Relaxed structures from a DFT study of InMe3 adsorbed on fluorinated anatase TiO2(101), with 5.2 terminal F and 5.2 bridging F per nm²

They can include metastable forms and reference structures, such as a clean host or a free molecule. Learned potentials proposed many of the starting structures, and made any amorphous part.

A slab (C3F24H9InO84Ti48), relaxed in r2SCAN+rVV10 with the first 42 atoms held:
169
Lattice="11.3252 0 0 0 10.2475 0 0 0 36" pbc="T T F"
F 3.767 3.546 5.002
F 7.538 3.544 5.002
F 11.314 3.545 5
F 1.879 8.669 5.002
F 5.65 8.667 5.001
F 9.429 8.669 5.001
F 3.764 1.224 6.089
F 7.542 1.224 6.09
F 11.317 1.224 6.089
F 1.877 6.347 6.089
F 5.652 6.347 6.089
F 9.429 6.348 6.089
Ti 3.766 3.128 6.697
Ti 7.542 3.128 6.697
Ti 11.317 3.127 6.695
Ti 1.878 8.25 6.697
Ti 5.652 8.25 6.696
Ti 9.428 8.251 6.696
O 1.878 3.411 6.979
O 5.653 3.412 6.982
O 9.428 3.411 6.98
O 3.765 8.535 6.982
O 7.541 8.535 6.98
O 11.316 8.536 6.98
O 3.765 4.921 7.495
O 7.541 4.921 7.494
O 11.316 4.92 7.494
O 1.878 10.044 7.495
O 5.653 10.044 7.493
O 9.428 10.045 7.494
Ti 3.766 0.142 7.724
Ti 7.541 0.141 7.724
Ti 11.317 0.142 7.724
Ti 1.879 5.265 7.725
Ti 5.654 5.265 7.725
Ti 9.43 5.266 7.725
O 3.767 1.957 8.402
O 7.542 1.957 8.403
O 11.316 1.958 8.403
O 1.879 7.081 8.402
O 5.655 7.081 8.403
O 9.43 7.081 8.403
O 1.878 4.923 9.573
O 5.654 4.923 9.572
O 9.429 4.923 9.573
O 3.766 10.047 9.572
O 7.541 10.046 9.572
O 11.316 10.047 9.572
Ti 3.765 1.677 10.266
Ti 7.543 1.677 10.266
Ti 11.316 1.676 10.266
Ti 1.877 6.8 10.266
Ti 5.654 6.807 10.267
Ti 9.43 6.8 10.267
O 1.878 2.024 10.462
O 5.654 2.025 10.462
O 9.429 2.024 10.463
O 3.765 7.148 10.463
O 7.542 7.148 10.463
O 11.316 7.147 10.464
O 3.766 3.505 11.043
O 7.542 3.505 11.043
O 11.316 3.504 11.045
O 1.878 8.629 11.043
O 5.654 8.63 11.041
O 9.43 8.629 11.043
Ti 1.878 3.857 11.212
Ti 5.654 3.859 11.197
Ti 9.43 3.857 11.214
Ti 3.764 8.982 11.21
Ti 7.544 8.982 11.211
Ti 11.316 8.983 11.216
O 3.764 0.59 11.911
O 7.544 0.589 11.911
O 11.317 0.589 11.913
O 1.877 5.712 11.913
O 5.654 5.714 11.911
O 9.43 5.712 11.914
O 1.879 3.551 13.111
O 5.654 3.553 13.102
O 9.43 3.552 13.112
O 3.767 8.676 13.107
O 7.541 8.675 13.107
O 11.317 8.677 13.112
Ti 3.762 0.286 13.773
Ti 7.547 0.285 13.773
Ti 11.316 0.284 13.777
Ti 1.876 5.408 13.774
Ti 5.654 5.423 13.772
Ti 9.431 5.407 13.775
O 1.878 0.643 13.973
O 5.654 0.643 13.967
O 9.43 0.643 13.973
O 3.765 5.766 13.972
O 7.542 5.766 13.973
O 11.316 5.763 13.978
O 3.766 2.116 14.57
O 7.542 2.116 14.568
O 11.317 2.116 14.573
O 1.877 7.241 14.566
O 5.654 7.241 14.568
O 9.43 7.241 14.565
Ti 1.876 2.466 14.732
Ti 5.655 2.471 14.684
Ti 9.431 2.466 14.736
Ti 3.761 7.59 14.727
Ti 7.547 7.588 14.73
Ti 11.316 7.588 14.74
O 1.88 4.348 15.445
O 5.653 4.346 15.436
O 9.427 4.348 15.448
O 3.756 9.471 15.438
O 7.553 9.471 15.439
O 11.316 9.473 15.449
O 1.872 2.191 16.642
O 5.658 2.185 16.619
O 9.434 2.191 16.642
O 3.757 7.316 16.631
O 7.552 7.314 16.632
O 11.315 7.314 16.638
Ti 1.874 4.03 17.263
Ti 9.432 4.024 17.265
Ti 5.654 4.066 17.253
Ti 3.754 9.149 17.256
Ti 7.558 9.143 17.256
Ti 11.314 9.137 17.266
O 3.764 4.374 17.519
O 7.542 4.37 17.523
O 11.316 4.373 17.525
O 1.875 9.497 17.52
O 5.655 9.508 17.474
O 9.432 9.495 17.522
O 3.769 0.754 18.038
O 7.541 0.753 18.045
O 5.654 5.881 18.018
O 11.316 0.747 18.092
O 1.88 5.881 18.064
O 9.427 5.878 18.072
Ti 5.657 1.065 18.151
Ti 1.872 1.048 18.298
Ti 9.433 1.048 18.314
Ti 3.757 6.176 18.296
Ti 7.55 6.17 18.309
Ti 11.315 6.164 18.334
F 5.64 2.94 18.92
F 9.422 2.946 18.942
F 1.89 2.951 18.939
F 3.785 8.076 18.929
F 7.521 8.071 18.932
F 11.318 8.06 18.942
F 5.651 0.635 20.001
F 9.37 0.646 20.041
F 1.952 0.661 20.037
F 11.324 5.736 20.043
F 3.81 5.761 20.023
F 7.492 5.751 20.028
H 4.218 3.691 20.955
H 7.029 3.607 21.133
H 3.073 2.242 21.233
H 8.162 2.273 21.457
C 3.726 3.008 21.634
C 7.304 2.827 21.84
In 5.697 1.458 22.025
H 3.69 9.964 22.12
H 3.565 3.333 22.655
H 7.547 3.271 22.804
C 4.5 10.14 22.827
H 5.111 9.242 22.91
H 4.096 0.157 23.802

A slab (C3F24H9InO84Ti48), relaxed in r2SCAN+rVV10 with the first 42 atoms held:
169
Lattice="11.3252 0 0 0 10.2475 0 0 0 36" pbc="T T F"
F 3.767 3.546 5.002
F 7.538 3.544 5.002
F 11.314 3.545 5
F 1.879 8.669 5.002
F 5.65 8.667 5.001
F 9.429 8.669 5.001
F 3.764 1.224 6.089
F 7.542 1.224 6.09
F 11.317 1.224 6.089
F 1.877 6.347 6.089
F 5.652 6.347 6.089
F 9.429 6.348 6.089
Ti 3.766 3.128 6.697
Ti 7.542 3.128 6.697
Ti 11.317 3.127 6.695
Ti 1.878 8.25 6.697
Ti 5.652 8.25 6.696
Ti 9.428 8.251 6.696
O 1.878 3.411 6.979
O 5.653 3.412 6.982
O 9.428 3.411 6.98
O 3.765 8.535 6.982
O 7.541 8.535 6.98
O 11.316 8.536 6.98
O 3.765 4.921 7.495
O 7.541 4.921 7.494
O 11.316 4.92 7.494
O 1.878 10.044 7.495
O 5.653 10.044 7.493
O 9.428 10.045 7.494
Ti 3.766 0.142 7.724
Ti 7.541 0.141 7.724
Ti 11.317 0.142 7.724
Ti 1.879 5.265 7.725
Ti 5.654 5.265 7.725
Ti 9.43 5.266 7.725
O 3.767 1.957 8.402
O 7.542 1.957 8.403
O 11.316 1.958 8.403
O 1.879 7.081 8.402
O 5.655 7.081 8.403
O 9.43 7.081 8.403
O 1.878 4.924 9.573
O 5.653 4.923 9.573
O 9.429 4.923 9.572
O 3.766 10.047 9.572
O 7.54 10.047 9.571
O 11.317 10.047 9.572
Ti 3.765 1.677 10.266
Ti 7.541 1.679 10.265
Ti 11.318 1.677 10.266
Ti 1.879 6.798 10.266
Ti 5.652 6.803 10.267
Ti 9.431 6.804 10.267
O 1.879 2.025 10.462
O 5.653 2.025 10.462
O 9.429 2.025 10.462
O 3.765 7.148 10.464
O 7.541 7.147 10.464
O 11.318 7.148 10.464
O 3.766 3.504 11.045
O 7.541 3.506 11.043
O 11.317 3.505 11.045
O 1.879 8.629 11.044
O 5.653 8.629 11.041
O 9.43 8.63 11.04
Ti 1.879 3.857 11.217
Ti 5.653 3.859 11.206
Ti 9.43 3.86 11.202
Ti 3.765 8.983 11.214
Ti 7.541 8.98 11.209
Ti 11.319 8.983 11.213
O 3.764 0.589 11.912
O 7.54 0.59 11.908
O 11.319 0.589 11.911
O 1.88 5.713 11.915
O 5.651 5.713 11.914
O 9.432 5.714 11.912
O 1.879 3.552 13.114
O 5.653 3.552 13.108
O 9.429 3.553 13.105
O 3.767 8.678 13.112
O 7.542 8.675 13.101
O 11.316 8.677 13.11
Ti 3.763 0.285 13.776
Ti 7.54 0.288 13.768
Ti 11.32 0.286 13.775
Ti 1.88 5.404 13.777
Ti 5.651 5.415 13.776
Ti 9.432 5.419 13.775
O 1.879 0.644 13.973
O 5.652 0.645 13.967
O 9.43 0.645 13.966
O 3.765 5.764 13.981
O 7.541 5.766 13.97
O 11.318 5.765 13.979
O 3.765 2.117 14.572
O 7.541 2.115 14.572
O 11.317 2.117 14.57
O 1.879 7.242 14.565
O 5.652 7.241 14.566
O 9.431 7.241 14.566
Ti 1.879 2.464 14.744
Ti 5.652 2.47 14.71
Ti 9.43 2.471 14.697
Ti 3.763 7.591 14.738
Ti 7.54 7.587 14.725
Ti 11.322 7.591 14.736
O 5.658 4.346 15.444
O 9.426 4.347 15.44
O 0.001 9.476 15.445
O 3.759 9.477 15.448
O 7.538 9.47 15.425
O 1.879 4.346 15.45
O 1.88 2.186 16.649
O 5.638 2.186 16.633
O 9.443 2.187 16.624
O 0.004 7.32 16.637
O 3.757 7.32 16.639
O 7.539 7.319 16.624
Ti 7.538 9.158 17.241
Ti 1.88 4.019 17.268
Ti 5.65 4.049 17.265
Ti 9.434 4.059 17.261
Ti 0.003 9.142 17.262
Ti 3.757 9.14 17.265
O 3.764 4.374 17.525
O 7.542 4.372 17.527
O 11.32 4.375 17.522
O 1.879 9.508 17.526
O 5.648 9.508 17.493
O 9.434 9.51 17.48
O 7.541 0.766 17.983
O 5.654 5.882 18.041
O 9.43 5.884 18.029
O 3.774 0.745 18.12
O 11.307 0.747 18.104
O 1.879 5.88 18.077
Ti 5.648 1.068 18.222
Ti 9.435 1.072 18.186
Ti 1.879 1.049 18.346
Ti 0 6.167 18.325
Ti 3.76 6.166 18.332
Ti 7.539 6.178 18.298
F 1.878 2.947 18.948
F 5.651 2.944 18.926
F 9.437 2.945 18.917
F 3.78 8.065 18.942
F 7.546 8.095 18.918
F 11.297 8.069 18.939
F 5.858 0.643 20.02
F 9.239 0.643 20.006
F 3.794 5.744 20.04
F 11.28 5.749 20.035
F 7.554 5.796 20.022
F 1.857 0.635 20.061
H 8.07 3.299 21.018
H 6.381 3.111 21.532
H 8.333 8.409 21.501
In 7.62 0.733 21.602
H 6.564 8.519 21.597
C 7.411 2.838 21.752
C 7.501 8.902 22
H 10.32 1.823 22.424
H 10.422 10.213 22.469
H 7.684 3.184 22.748
C 10.05 0.887 22.893
H 7.55 8.711 23.071
H 9.687 0.893 23.911

The free adsorbate (C3H9In), relaxed in r2SCAN+rVV10:
13
C3H9In
In 0.001 -0.004 -0.004
C -0.406 -2.022 0.681
H -0.727 -2.633 -0.166
H -1.215 -2.024 1.411
H 0.475 -2.486 1.123
C 2.047 0.691 -0.192
H 2.687 -0.094 -0.596
H 2.43 0.952 0.796
H 2.117 1.572 -0.829
C -1.641 1.326 -0.493
H -1.493 1.764 -1.482
H -2.601 0.812 -0.474
H -1.674 2.147 0.226
